Relaxed structures from a DFT study of gaseous ZrCpCl3; name: trichloro(cyclopentadienyl)zirconium

They can include metastable forms and fragments. An ion may have rearranged or come apart. Learned potentials proposed many of the starting structures.

The neutral form of ZrCpCl3 (5 C, 3 Cl, 5 H and 1 Zr atoms, singlet), relaxed in ωB97X-D3(BJ):
14
pbc="F F F"
Zr -0.367 1.262 -0.26
C -0.856 -0.995 0.65
C -0.509 -1.164 -0.715
C 0.858 -0.809 -0.868
C 1.349 -0.404 0.396
C 0.287 -0.513 1.335
H -1.839 -1.166 1.086
H -1.179 -1.487 -1.512
H 1.416 -0.811 -1.804
H 2.353 -0.038 0.61
H 0.34 -0.247 2.391
Cl -0.131 1.832 -2.527
Cl 0.893 2.836 0.946
Cl -2.613 1.706 0.271

The cation of ZrCpCl3 (5 C, 3 Cl, 5 H and 1 Zr atoms, charge +1, doublet), relaxed in ωB97X-D3(BJ):
14
pbc="F F F"
Zr -0.492 1.399 -0.202
C -0.882 -1.065 0.422
C -0.278 -1.153 -0.867
C 1.078 -0.61 -0.784
C 1.325 -0.308 0.537
C 0.104 -0.615 1.309
H -1.893 -1.38 0.682
H -0.732 -1.585 -1.762
H 1.771 -0.517 -1.622
H 2.258 0.069 0.962
H 0 -0.51 2.392
Cl -1.104 1.403 -2.417
Cl 1.141 2.952 0.231
Cl -2.294 1.922 1.118

The anion of ZrCpCl3 (5 C, 3 Cl, 5 H and 1 Zr atoms, charge -1, doublet), relaxed in ωB97X-D3(BJ):
14
pbc="F F F"
Zr -0.164 1.132 0.619
C 0.464 -0.099 -1.387
C -0.91 -0.359 -1.093
C -0.938 -1.125 0.114
C 0.406 -1.362 0.526
C 1.264 -0.733 -0.391
H 0.843 0.499 -2.217
H -1.771 -0.052 -1.687
H -1.83 -1.459 0.644
H 0.707 -1.867 1.443
H 2.349 -0.663 -0.313
Cl -0.539 0.667 3.018
Cl -1.788 2.961 0.334
Cl 1.907 2.462 0.39
